Relaxed crystal structures

CaNdNiO4 (I4mm), relaxed in r2SCAN:
{"group": "I4mm", "cell": {"a": 3.741, "c": 11.974}, "sites": [["Ca", "2a", 0, 0, 0], ["Nd", "2a", 0, 0, 0.2789], ["Ni", "2a", 0, 0, 0.6336], ["O", "2a", 0, 0, 0.4708], ["O", "2a", 0, 0, 0.8064], ["O", "4b", 0, 0.5, 0.1417]]}

Ca2NiIrO6 (P21/c), relaxed in r2SCAN:
{"group": "P2_1/c", "cell": {"a": 5.345, "b": 5.525, "c": 9.276, "beta": 124.89}, "sites": [["Ca", "4e", 0.2339, 0.0588, 0.7485], ["Ni", "2a", 0, 0, 0], ["Ir", "2d", 0.5, 0, 0.5], ["O", "4e", 0.1605, 0.1961, 0.4544], ["O", "4e", 0.259, 0.71, 0.4515], ["O", "4e", 0.3477, 0.026, 0.2549]]}

CaPrNi2O6 (Pmn21), relaxed in r2SCAN:
{"group": "Pmn2_1", "cell": {"a": 7.501, "b": 5.301, "c": 5.329}, "sites": [["Ca", "2a", 0, 0.2113, 0], ["Pr", "2a", 0, 0.7228, 0.4881], ["Ni", "4b", 0.2496, 0.2507, 0.4927], ["O", "2a", 0, 0.2549, 0.5644], ["O", "2a", 0, 0.7593, 0.9325], ["O", "4b", 0.2115, 0.4661, 0.2092], ["O", "4b", 0.2186, 0.9712, 0.2715]]}

CaPrNi2O6 (P21/m), relaxed in r2SCAN:
{"group": "P2_1/m", "cell": {"a": 5.29, "b": 7.544, "c": 5.325, "beta": 89.96}, "sites": [["Ca", "2e", 0.0318, 0.25, 0.992], ["Pr", "2e", 0.5279, 0.25, 0.5037], ["Ni", "2c", 0, 0, 0.5], ["Ni", "2b", 0.5, 0, 0], ["O", "2e", 0.4783, 0.25, 0.0565], ["O", "2e", 1.0088, 0.25, 0.429], ["O", "4f", 0.2824, 0.0264, 0.7169], ["O", "4f", 0.7794, 0.0425, 0.7778]]}
